Relaxed surfaces of RbRe3Br10 (C2/m)

Miller indices refer to the conventional cell with roughly a = 15.1 Å, b = 11.0 Å, c = 10.6 Å, beta = 92.0°. A slab's termination, or an adsorbate's site, needn't be the most stable one. Unless it was free, the lattice is the bulk crystal's, which may come from another functional.

A (001) slab (20 Br, 2 Rb and 6 Re atoms), relaxed in r2SCAN+rVV10:
28
Lattice="9.1162 0 0 -2.5285 8.7585 0 0 0 27.4873" pbc="T T F"
Br 5.325 2.851 7.867
Br -0.399 2.778 8.636
Br 3.808 8.372 8.636
Re 5.352 1.342 9.948
Re 6.783 3.244 9.948
Br 3.084 2.022 10.364
Br 5.5 5.235 10.364
Br 8.677 0.33 11.226
Re 6.754 1.777 11.871
Br -0.823 3.817 11.935
Br 2.692 8.491 11.935
Br -0.348 7.119 13.18
Br 5.067 3.045 13.258
Rb 1.795 1.686 13.744
Rb 5.466 6.567 13.744
Br 2.193 5.207 14.229
Br 7.609 1.134 14.307
Br -1.032 4.436 15.552
Re 0.507 6.476 15.616
Br 2.04 8.52 15.552
Br -1.417 7.922 16.261
Br 1.76 3.018 17.123
Br 4.177 6.23 17.123
Re 0.478 5.008 17.539
Re 1.909 6.91 17.539
Br -1.456 5.475 18.851
Br 0.924 8.639 18.851
Br 1.935 5.401 19.621

A (11-2) slab (60 Br, 6 Rb and 18 Re atoms), relaxed in r2SCAN+rVV10:
84
Lattice="9.1162 0 0 -4.3955 20.0471 0 0 0 33.6748" pbc="T T F"
Br 3.713 4.722 7.949
Br 0.341 5.122 8.643
Br 3.653 8.041 8.933
Re 2.292 6.149 9.547
Br 2.662 2.338 10.237
Br 0.268 11.301 10.343
Re 3.681 4.473 10.508
Br 5.966 5.217 10.518
Br 0.811 7.684 10.961
Rb 3.42 10.847 11.21
Br -2.213 13.498 11.827
Re 2.299 5.846 11.948
Br 0.36 4.288 12.096
Br 6.926 9.948 12.074
Br -2.94 17.275 12.4
Br 4.009 7.61 12.535
Re -0.653 11.746 12.844
Br 1.248 13.331 12.781
Br 3.805 4.085 13.034
Br 2.761 17.379 13.12
Br 1.031 0.539 13.326
Rb 7.238 6.577 13.545
Br 0.906 9.951 13.791
Re 4.63 18.573 13.994
Br 4.862 11.743 14.134
Re -2.159 12.981 14.327
Br 1.424 6.526 14.365
Br 4.951 14.921 14.703
Br -0.866 15.101 14.702
Br 6.857 3.489 14.817
Re -2.894 17.056 14.948
Br -0.856 18.413 14.957
Re -0.69 11.306 15.255
Br 3.03 19.99 15.415
Br 6.955 9.378 15.457
Rb 1.048 3.374 15.561
Br 1.242 12.627 16.087
Br 4.291 5.747 16.207
Re 4.692 18.308 16.396
Br 2.847 16.652 16.613
Br 4.438 2.221 16.687
Br 3.7 9.814 16.83
Br -2.181 12.615 16.845
Br 1.477 0.16 16.987
Br 7.789 5.777 17.062
Re 5.944 4.121 17.279
Br -2.772 16.682 17.468
Br 0.278 9.802 17.588
Rb 0.471 19.054 18.114
Br 3.68 13.051 18.218
Br 7.606 2.439 18.26
Re 2.209 11.123 18.42
Br 2.375 4.016 18.717
Re 4.413 5.372 18.727
Br 3.779 18.94 18.858
Br 2.385 7.327 18.973
Br 5.685 7.508 18.972
Re 3.678 9.448 19.348
Br 0.095 15.903 19.309
Br 5.773 10.686 19.541
Re 6.006 3.856 19.681
Br 0.613 12.478 19.884
Rb 3.397 15.852 20.13
Br 4.884 1.843 20.349
Br 7.874 5.05 20.555
Br -2.286 18.344 20.641
Re 2.172 10.682 20.831
Br 0.272 9.098 20.894
Br -2.49 14.818 21.14
Br 4.46 5.153 21.275
Br 3.709 12.481 21.601
Br 1.159 18.14 21.579
Re -0.78 16.583 21.727
Br 3.732 8.93 21.848
Rb -1.901 11.582 22.465
Br 0.708 14.745 22.713
Br 4.669 17.212 23.156
Re -2.162 17.956 23.167
Br 1.251 11.127 23.332
Br 3.253 0.044 23.437
Re -0.772 16.28 24.128
Br -2.134 14.388 24.742
Br 1.178 17.307 25.032
Br -2.194 17.707 25.726

A (111) slab (40 Br, 4 Rb and 12 Re atoms), relaxed in r2SCAN+rVV10:
56
Lattice="9.1162 0 0 -2.865 13.6033 0 0 0 29.1388" pbc="T T F"
Br 5.575 11.712 7.921
Br 3.975 5.35 9.042
Br 4.029 1.995 9.164
Br 0.913 3.587 9.396
Rb 7.207 6.698 9.83
Br 1.379 7.204 9.815
Br 7.368 0.72 9.956
Br 4.502 9.205 10.119
Br -1.179 10.184 10.117
Re 4.603 11.772 10.094
Br -1.192 13.546 10.124
Br 2.318 11.811 10.828
Re 2.452 4.939 10.933
Re 2.565 2.498 11.022
Br 6.098 3.8 11.252
Re 5.973 13.043 11.595
Re 6.02 10.593 11.657
Br 3.953 6.368 12.434
Br 0.641 1.945 12.545
Re 3.987 3.812 12.468
Br 0.547 5.35 12.473
Br 4.1 1.272 12.637
Rb 1.128 9.038 12.61
Br 6.967 8.29 12.706
Br -1.579 11.888 13.243
Br 4.397 13.591 13.382
Br 4.384 10.211 13.502
Br 6.052 3.949 14.519
Br 2.728 3.853 14.62
Br 1.531 11.193 15.636
Br 1.517 7.814 15.757
Br -1.622 9.516 15.896
Br -1.052 13.114 16.432
Br 4.68 6.53 16.502
Rb 4.787 12.366 16.529
Br -0.978 5.856 16.594
Br 4.827 1.433 16.705
Br 8.233 2.451 16.665
Re 4.793 3.989 16.671
Re -0.059 8.361 17.543
Re -0.106 10.812 17.482
Br 2.682 4.002 17.887
Re 6.215 5.303 18.116
Re 6.328 2.862 18.206
Br 3.597 9.594 18.311
Br 7.107 7.859 19.015
Re 1.311 9.632 19.044
Br -2.023 11.221 19.022
Br 1.413 12.2 19.02
Br 1.412 7.081 19.183
Br 7.401 0.597 19.323
Rb 1.573 1.104 19.308
Br 7.867 4.214 19.743
Br 4.751 5.806 19.975
Br 4.805 2.452 20.097
Br 0.34 9.693 21.218

A (11-1) slab (40 Br, 4 Rb and 12 Re atoms), relaxed in r2SCAN+rVV10:
56
Lattice="9.1162 0 0 2.1921 13.2735 0 0 0 28.3755" pbc="T T F"
Br 3.554 8.642 7.704
Br 3.928 5.202 7.952
Br 9.385 12.157 8.053
Br 9.637 5.57 8.598
Br 4.696 1.448 8.696
Rb 3.444 12.087 8.93
Re 2.397 6.981 9.002
Br 8.158 1.633 9.646
Br 9.927 8.818 9.839
Br 6.018 7.136 9.954
Br 6.935 11.465 10.138
Re 6.266 0.151 10.247
Re 3.977 5.868 10.421
Br 2.718 3.773 10.924
Br 6.02 3.944 10.854
Re 4.752 1.807 11.225
Br 3.974 9.533 11.278
Re 2.452 7.55 11.35
Br 2.662 0.571 11.461
Br 10.024 12.059 11.743
Br 9.722 6.067 12.11
Re 6.232 0.557 12.664
Rb 7.333 8.778 12.668
Br 4.098 6.383 12.916
Br 8.157 2.091 12.995
Br 1.514 8.991 13.435
Br 6.965 12.077 13.514
Br 4.727 2.319 13.716
Br 3.716 13.004 14.66
Br 1.478 3.245 14.862
Br 6.929 6.331 14.941
Br 9.402 13.231 15.38
Br 4.345 8.939 15.459
Re 9.136 1.492 15.712
Rb 1.111 6.544 15.708
Br 7.837 9.256 16.266
Br 7.535 3.263 16.632
Br 3.589 1.478 16.914
Re 5.991 7.772 17.025
Br 4.469 5.79 17.097
Re 1.5 0.242 17.15
Br 2.423 11.379 17.521
Br 5.725 11.55 17.452
Re 4.467 9.454 17.954
Re 9.101 1.898 18.128
Br 1.509 3.858 18.238
Br 2.425 8.187 18.421
Br 7.632 6.505 18.536
Br 7.209 0.416 18.73
Rb 5 3.235 19.445
Re 6.046 8.341 19.374
Br 1.555 0.601 19.679
Br 7.922 9.752 19.778
Br 8.174 3.166 20.323
Br 4.515 10.12 20.424
Br 4.889 6.68 20.671

A (101) slab (60 Br, 6 Rb and 18 Re atoms), relaxed in r2SCAN+rVV10 with the first 36 atoms held:
84
Lattice="10.9594 0 0 0 18.1273 0 0 0 29.7887" pbc="T T F"
Br 5.48 7.411 12.1
Br 0 3.67 12.31
Br 0 7.661 12.521
Br 0 16.421 12.514
Br 5.48 1.757 13.179
Br 5.48 10.518 13.172
Br 5.48 14.509 13.383
Br 1.766 1.112 13.648
Br 9.194 1.112 13.648
Br 3.769 4.82 13.581
Br 7.19 4.82 13.581
Br 0 10.768 13.594
Re 4.272 17.948 14.306
Re 6.688 17.948 14.306
Br 2.923 8.16 14.441
Br 8.036 8.16 14.441
Re 5.48 8.128 14.48
Rb 3.135 12.102 14.894
Rb 7.825 12.102 14.894
Br 2.923 16.044 15.348
Br 8.036 16.044 15.348
Re 5.48 16.076 15.308
Re 4.272 6.256 15.483
Re 6.688 6.256 15.483
Br 1.766 4.964 16.141
Br 9.194 4.964 16.141
Br 3.769 1.256 16.207
Br 7.19 1.256 16.207
Br 0 13.436 16.195
Br 5.48 9.695 16.406
Br 5.48 4.319 16.61
Br 5.48 13.686 16.617
Br 0 7.783 17.275
Br 0 16.543 17.267
Br 0 2.407 17.479
Br 5.48 16.793 17.689
Br 0 1.383 8.045
Br 1.964 11.115 8.018
Br 8.995 11.115 8.018
Br 0 4.51 9.05
Br 0 13.771 9.072
Br 0 8.405 9.243
Br 1.717 16.995 9.44
Br 9.242 16.995 9.44
Re 1.19 11.787 10.167
Re 9.77 11.787 10.167
Br 2.564 2.148 10.346
Br 8.395 2.148 10.346
Re 0 2.097 10.358
Rb 2.322 6.137 10.764
Rb 8.637 6.137 10.764
Re 0 9.954 11.204
Br 2.556 9.91 11.254
Br 8.403 9.91 11.254
Re 1.207 0.226 11.369
Re 9.752 0.226 11.369
Br 2.045 13.328 11.806
Br 8.914 13.328 11.806
Br 3.713 17.067 12.051
Br 7.247 17.067 12.051
Br 3.713 7.137 17.738
Br 7.247 7.137 17.738
Br 2.045 10.876 17.983
Br 8.914 10.876 17.983
Re 1.207 5.851 18.419
Re 9.752 5.851 18.419
Br 2.556 14.294 18.535
Br 8.403 14.294 18.535
Re 0 14.25 18.585
Rb 2.322 18.067 19.025
Rb 8.637 18.067 19.025
Br 2.564 3.929 19.443
Br 8.395 3.929 19.443
Re 0 3.979 19.431
Re 1.19 12.417 19.621
Re 9.77 12.417 19.621
Br 1.717 7.209 20.349
Br 9.242 7.209 20.349
Br 0 15.799 20.546
Br 0 1.566 20.738
Br 0 10.433 20.717
Br 0 4.694 21.744
Br 1.964 13.089 21.771
Br 8.995 13.089 21.771

A (112) slab (60 Br, 6 Rb and 18 Re atoms), relaxed in r2SCAN+rVV10 with the first 58 atoms held:
84
Lattice="9.1162 0 0 3.7227 20.4845 0 0 0 33.4498" pbc="T T F"
Br 6.054 2.642 12.307
Br 1.51 6.68 12.275
Br 10.993 19.094 12.46
Br 4.979 17.408 12.839
Re 9.064 10.11 12.957
Br 4.743 5.736 13.335
Rb 7.661 14.512 13.3
Br 4.43 13.809 13.512
Br 3.566 9.051 13.635
Br 8.176 5.09 13.711
Br 11.011 15.891 13.715
Re 9.125 7.824 13.814
Br 10.597 11.911 13.93
Re 4.791 3.388 14.319
Br 7.163 10.997 14.285
Br 8.204 1.89 14.808
Re 10.577 9.499 14.774
Br 4.77 0.976 15.163
Re 6.243 5.063 15.279
Br 7.191 7.797 15.382
Br 8.079 17.48 15.378
Br 2.685 3.836 15.457
Br 5.544 19.562 15.58
Br 1.508 7.151 15.757
Rb 11.429 18.859 15.793
Re 6.303 2.776 16.136
Br 4.995 15.963 16.254
Br 8.097 14.278 16.632
Br 3.525 10.24 16.664
Br 4.742 6.207 16.817
Br 9.314 10.245 16.786
Br 7.844 4.521 17.196
Re 6.535 17.708 17.314
Rb 1.409 1.626 17.657
Br 11.331 13.333 17.692
Br 7.295 0.923 17.869
Br 10.153 16.649 17.992
Br 4.76 3.004 18.072
Br 5.648 12.688 18.068
Re 6.596 15.422 18.171
Br 8.069 19.508 18.287
Br 4.634 18.595 18.642
Re 2.262 10.986 18.676
Re 8.048 17.097 19.131
Br 5.676 9.488 19.165
Br 2.242 8.574 19.52
Re 3.714 12.661 19.636
Br 1.828 4.593 19.735
Br 4.663 15.394 19.739
Br 9.273 11.433 19.814
Br 8.409 6.675 19.938
Rb 5.178 5.972 20.15
Br 8.096 14.749 20.115
Re 3.775 10.374 20.493
Br 7.86 3.077 20.611
Br 1.846 1.391 20.99
Br 6.785 17.842 21.143
Br 11.329 13.805 21.174
Br 2.925 15.495 7.915
Br 10.909 18.594 9.021
Br 5.199 18.329 9.53
Re 11.083 16.209 9.976
Br 5.375 14.808 10.424
Br 8.823 16.495 10.74
Br 11.063 13.798 10.829
Br 10.594 9.869 11.038
Re 3.329 17.89 10.953
Br 8.008 11.912 11.187
Rb 4.729 11.347 11.341
Re 3.462 15.624 11.792
Br 7.517 8.357 11.897
Br 5.322 12.128 21.553
Re 9.376 4.86 21.658
Rb 8.11 9.137 22.109
Br 4.831 8.573 22.263
Br 2.245 10.615 22.412
Re 9.51 2.594 22.497
Br 1.775 6.687 22.621
Br 4.015 3.99 22.71
Br 7.464 5.676 23.026
Re 1.756 4.275 23.474
Br 7.64 2.156 23.92
Br 1.93 1.89 24.429
Br 9.914 4.99 25.535

A (010) slab (40 Br, 4 Rb and 12 Re atoms), relaxed in r2SCAN+rVV10 with the first 18 atoms held:
56
Lattice="10.199 0 0 0.6014 14.5584 0 0 0 26.4931" pbc="T T F"
Re 3.956 4.344 11.715
Re 6.845 10.214 11.715
Br 3.284 6.63 12.217
Br 7.516 7.928 12.217
Br 5.246 2.29 12.272
Br 5.555 12.269 12.272
Rb 0 0 12.852
Br 1.984 3.436 13.063
Br 8.816 11.122 13.063
Br 8.516 3.843 13.43
Br 2.285 10.715 13.43
Rb 0.301 7.279 13.642
Br 5.254 4.99 14.221
Br 5.547 9.569 14.221
Br 7.216 0.649 14.276
Br 3.585 13.91 14.276
Re 6.544 2.935 14.779
Re 4.256 11.624 14.779
Br 1.963 3.354 7.95
Br 8.837 11.204 7.95
Rb 0 0 8.315
Br 3.473 6.418 8.458
Br 7.328 8.141 8.458
Br 5.283 2.404 8.565
Br 5.517 12.155 8.565
Re 3.959 4.249 9.325
Re 6.841 10.309 9.325
Br 2.609 1.004 10.541
Br 9.716 2.37 10.466
Re 2.017 3.44 10.517
Br 6.017 5.211 10.493
Br 0.624 5.474 10.454
Br 10.176 9.084 10.454
Br 4.783 9.347 10.493
Re 8.783 11.119 10.517
Br 1.085 12.189 10.466
Br 8.192 13.555 10.541
Br 9.876 1.805 16.039
Br 4.483 2.068 16
Re 8.483 3.839 15.976
Br 0.784 4.91 16.027
Br 7.891 6.275 15.952
Br 2.909 8.283 15.952
Br 10.017 9.649 16.027
Re 2.318 10.719 15.976
Br 6.318 12.491 16
Br 0.925 12.753 16.039
Re 6.541 3.03 17.168
Re 4.26 11.529 17.168
Br 5.216 4.876 17.928
Br 5.584 9.683 17.928
Br 7.027 0.862 18.035
Br 3.773 13.697 18.035
Rb 0.301 7.279 18.178
Br 8.537 3.925 18.543
Br 2.264 10.634 18.543

A (201) slab (40 Br, 4 Rb and 12 Re atoms), relaxed in r2SCAN+rVV10:
56
Lattice="10.9594 0 0 5.4797 12.7762 0 0 0 30.0131" pbc="T T F"
Br 10.959 4.727 8.006
Br 1.703 1.888 8.549
Br 9.256 1.888 8.549
Br 10.959 7.403 9.917
Br 2.562 4.736 10.43
Br 8.398 4.736 10.43
Re 10.959 4.686 10.423
Re 1.208 2.592 10.799
Re 9.751 2.592 10.799
Br 3.729 1.211 11.061
Br 7.23 1.211 11.061
Br 10.959 0.38 11.255
Br 10.959 11.149 11.5
Rb 8.673 8.485 12.069
Rb 13.246 8.485 12.069
Br 10.959 5.612 12.752
Br 5.48 3.515 13.074
Br 1.77 2.72 13.25
Br 9.189 2.72 13.25
Re 4.267 1.32 13.486
Re 6.692 1.32 13.486
Br 5.48 9.247 13.681
Re 10.959 12.004 13.833
Br 8.408 11.955 13.854
Br 13.511 11.955 13.854
Br 3.75 6.328 14.26
Br 7.21 6.328 14.26
Br 10.959 9.315 14.289
Br 5.48 11.843 15.724
Br 3.75 2.053 15.753
Br 7.21 2.053 15.753
Re 5.48 9.154 16.18
Br 8.031 9.203 16.159
Br 13.887 9.203 16.159
Br 10.959 11.911 16.332
Re 4.267 7.062 16.527
Re 6.692 7.062 16.527
Br 9.189 5.662 16.763
Br 12.73 5.662 16.763
Br 5.48 4.867 16.939
Br 10.959 2.77 17.261
Rb 7.766 12.673 17.944
Rb 14.152 12.673 17.944
Br 5.48 10.009 18.513
Br 10.959 8.002 18.758
Br 3.729 7.17 18.953
Br 7.23 7.17 18.953
Re 9.751 5.789 19.215
Re 12.168 5.789 19.215
Br 2.562 3.646 19.583
Br 8.398 3.646 19.583
Re 10.959 3.696 19.59
Br 10.959 0.978 20.096
Br 9.256 6.494 21.464
Br 12.663 6.494 21.464
Br 10.959 3.655 22.008

A (111) slab (60 Br, 6 Rb and 18 Re atoms), relaxed in r2SCAN+rVV10 with the first 30 atoms held:
84
Lattice="9.1162 0 0 -2.865 13.6033 0 0 0 35.6998" pbc="T T F"
Br 6.054 3.918 14.511
Br 2.726 3.883 14.628
Br 1.491 11.189 15.611
Br 1.51 7.753 15.774
Br -1.593 9.471 15.956
Rb 4.842 12.362 16.446
Br 4.743 6.519 16.476
Br -1.044 13.096 16.47
Br 8.204 2.404 16.639
Br -0.94 5.787 16.625
Br 4.77 1.425 16.683
Re 4.791 3.98 16.656
Re -0.052 10.785 17.518
Re 0.008 8.344 17.598
Br 3.566 9.564 17.822
Br 2.685 4.039 17.878
Re 6.243 5.259 18.102
Re 6.303 2.819 18.182
Re 1.461 9.623 19.044
Br 1.481 12.178 19.017
Br 7.191 7.816 19.075
Br -1.953 11.199 19.061
Br 7.295 0.507 19.23
Br 1.508 7.084 19.224
Rb 1.409 1.241 19.254
Br 7.844 4.132 19.744
Br 4.742 5.85 19.926
Br 4.76 2.415 20.089
Br 3.525 9.72 21.072
Br 0.198 9.685 21.189
Br 5.573 11.712 7.929
Br 3.971 5.355 9.045
Br 4.026 1.999 9.173
Br 0.91 3.593 9.402
Rb 7.205 6.706 9.843
Br 1.377 7.212 9.824
Br 7.367 0.722 9.96
Br 4.501 9.208 10.129
Br -1.179 10.189 10.132
Re 4.602 11.775 10.103
Br -1.195 13.55 10.136
Br 2.317 11.812 10.838
Re 2.45 4.946 10.937
Re 2.561 2.505 11.03
Br 6.092 3.802 11.249
Re 5.969 13.046 11.604
Re 6.017 10.597 11.669
Br 3.956 6.376 12.434
Re 3.985 3.819 12.473
Br 0.544 5.356 12.478
Br 0.638 1.951 12.552
Rb 1.125 9.037 12.627
Br 4.089 1.28 12.65
Br 6.966 8.299 12.724
Br -1.591 11.893 13.265
Br 7.241 0.001 13.37
Br 4.378 10.212 13.512
Br 1.873 3.391 22.188
Br 1.876 -0.001 22.33
Br 7.842 1.711 22.435
Br -0.715 5.305 22.975
Br 2.162 12.323 23.05
Rb 5.126 4.566 23.072
Br 5.613 11.653 23.148
Br 5.707 8.247 23.222
Re 2.266 9.784 23.227
Br 2.296 7.228 23.266
Re 0.234 3.006 24.031
Re 0.282 0.557 24.096
Br 0.159 9.801 24.451
Re 3.69 11.099 24.67
Re 3.801 8.657 24.763
Br 3.934 1.791 24.862
Br 7.446 0.053 25.564
Re 1.65 1.829 25.597
Br 7.431 3.414 25.568
Br 1.751 4.396 25.571
Br -1.116 12.881 25.74
Br 4.874 6.391 25.876
Rb -0.953 6.897 25.856
Br 5.342 10.011 26.298
Br 2.225 11.604 26.527
Br 2.28 8.249 26.655
Br 0.678 1.891 27.771
